Relaxed surfaces of Ga5Ta22C16TlSn (P3m1)

Miller indices refer to the conventional cell with roughly a = 3.1 Å, c = 69.8 Å. A slab's termination, or an adsorbate's site, needn't be the most stable one. Unless it was free, the lattice is the bulk crystal's, which may come from another functional.

A (10-10) slab (64 C, 20 Ga, 4 Sn, 88 Ta and 4 Tl atoms), relaxed in r2SCAN with the first 113 atoms held:
180
Lattice="3.1358 0 0 0 69.8159 0 0 0 30.2887" pbc="T T F"
Ta 1.568 2.166 11.976
C 1.568 6.004 11.976
C 1.568 12.751 11.976
Ta 1.568 16.689 11.976
Ta 1.568 25.947 11.976
C 1.568 29.898 11.976
C 1.568 39.547 11.976
Ta 1.568 43.497 11.976
Ta 1.568 53.154 11.976
C 1.568 57.095 11.976
C 1.568 63.841 11.976
Ta 1.568 67.679 11.976
Ga 0 0.015 12.881
Ta 0 4.703 12.881
Ga 0 9.392 12.881
Ta 0 14.017 12.881
C 0 17.954 12.881
C 0 24.675 12.881
Ta 0 28.612 12.881
Tl 0 33.551 12.881
Ga 0 36.203 12.881
Ta 0 40.825 12.881
C 0 44.761 12.881
C 0 51.892 12.881
Ta 0 55.825 12.881
Ga 0 60.455 12.881
Ta 0 65.142 12.881
C 1.568 3.406 13.787
Ta 1.568 7.246 13.787
Ta 1.568 11.566 13.787
C 1.568 15.354 13.787
Ta 1.568 19.14 13.787
Ta 1.568 23.478 13.787
C 1.568 27.268 13.787
Ta 1.568 31.056 13.787
Ta 1.568 38.361 13.787
C 1.568 42.158 13.787
Ta 1.568 45.94 13.787
Ta 1.568 50.718 13.787
C 1.568 54.499 13.787
Ta 1.568 58.287 13.787
Ta 1.568 62.599 13.787
C 1.568 66.439 13.787
Ta 0 2.166 14.692
C 0 6.004 14.692
C 0 12.751 14.692
Ta 0 16.689 14.692
Ga 0 21.311 14.692
Ta 0 25.947 14.692
C 0 29.898 14.692
C 0 39.547 14.692
Ta 0 43.497 14.692
Sn 0 48.329 14.692
Ta 0 53.154 14.692
C 0 57.095 14.692
C 0 63.841 14.692
Ta 0 67.679 14.692
Ga 1.568 0.015 15.597
Ta 1.568 4.703 15.597
Ga 1.568 9.392 15.597
Ta 1.568 14.017 15.597
C 1.568 17.954 15.597
C 1.568 24.675 15.597
Ta 1.568 28.612 15.597
Tl 1.568 33.551 15.597
Ga 1.568 36.203 15.597
Ta 1.568 40.825 15.597
C 1.568 44.761 15.597
C 1.568 51.892 15.597
Ta 1.568 55.825 15.597
Ga 1.568 60.455 15.597
Ta 1.568 65.142 15.597
C 0 3.406 16.502
Ta 0 7.246 16.502
Ta 0 11.566 16.502
C 0 15.354 16.502
Ta 0 19.14 16.502
Ta 0 23.478 16.502
C 0 27.268 16.502
Ta 0 31.056 16.502
Ta 0 38.361 16.502
C 0 42.158 16.502
Ta 0 45.94 16.502
Ta 0 50.718 16.502
C 0 54.499 16.502
Ta 0 58.287 16.502
Ta 0 62.599 16.502
C 0 66.439 16.502
Ta 1.568 2.166 17.407
C 1.568 6.004 17.407
C 1.568 12.751 17.407
Ta 1.568 16.689 17.407
Ga 1.568 21.311 17.407
Ta 1.568 25.947 17.407
C 1.568 29.898 17.407
C 1.568 39.547 17.407
Ta 1.568 43.497 17.407
Sn 1.568 48.329 17.407
Ta 1.568 53.154 17.407
C 1.568 57.095 17.407
C 1.568 63.841 17.407
Ta 1.568 67.679 17.407
Ga 0 0.015 18.313
Ta 0 4.703 18.313
Ta 0 14.017 18.313
C 0 17.954 18.313
C 0 24.675 18.313
Ta 0 28.612 18.313
Ta 0 40.825 18.313
C 0 44.761 18.313
C 0 51.892 18.313
Ta 0 55.825 18.313
Ta 0 65.142 18.313
Tl 0 33.391 7.235
Ga 0 36.265 7.63
Ga 0 9.381 7.66
Ga 0 60.467 7.66
Ta 1.568 30.984 8.546
Ta 1.568 7.253 8.629
Ta 1.568 11.509 8.618
Ta 1.568 38.405 8.573
Ta 1.568 58.341 8.617
Ta 1.568 62.593 8.628
C 0 5.926 9.207
C 0 12.836 9.186
C 0 29.724 9.159
C 0 39.685 9.192
C 0 57.012 9.186
C 0 63.92 9.207
Tl 1.568 33.562 10.052
Ga 1.568 36.192 10.209
Ta 1.568 4.749 10.283
Ga 1.568 9.383 10.285
Ta 1.568 14.026 10.284
Ta 1.568 28.572 10.301
Ta 1.568 40.855 10.299
Ta 1.568 55.825 10.281
Ga 1.568 60.463 10.286
Ta 1.568 65.097 10.283
C 0 3.288 11.016
C 0 15.451 10.986
C 0 27.162 10.998
Ta 0 31.062 11.015
C 0 42.272 10.989
C 0 54.397 10.988
C 0 66.558 11.016
Ta 0 7.229 11.121
Ta 0 11.557 11.11
Ta 0 38.346 11.075
Ta 0 58.29 11.111
Ta 0 62.617 11.12
Ta 1.568 19.148 19.177
Ta 1.568 23.476 19.176
Ta 1.568 45.97 19.224
Ta 1.568 50.689 19.226
C 1.568 15.258 19.304
C 1.568 27.367 19.303
C 1.568 42.072 19.299
C 1.568 54.585 19.302
C 1.568 3.509 19.356
C 1.568 66.336 19.356
Ta 0 2.18 19.913
Ta 0 67.665 19.913
Ta 0 16.684 20.007
Ga 0 21.313 20.016
Ta 0 25.948 20.005
Ta 0 43.48 19.998
Ta 0 53.172 20.001
Sn 0 48.33 20.225
Ga 1.568 0.015 20.845
C 1.568 17.88 21.103
C 1.568 24.746 21.1
C 1.568 44.659 21.125
C 1.568 51.997 21.128
Ta 0 19.203 21.681
Ta 0 23.423 21.678
Ta 0 45.945 21.737
Ta 0 50.711 21.742
Ga 1.568 21.314 22.676
Sn 1.568 48.327 23.033
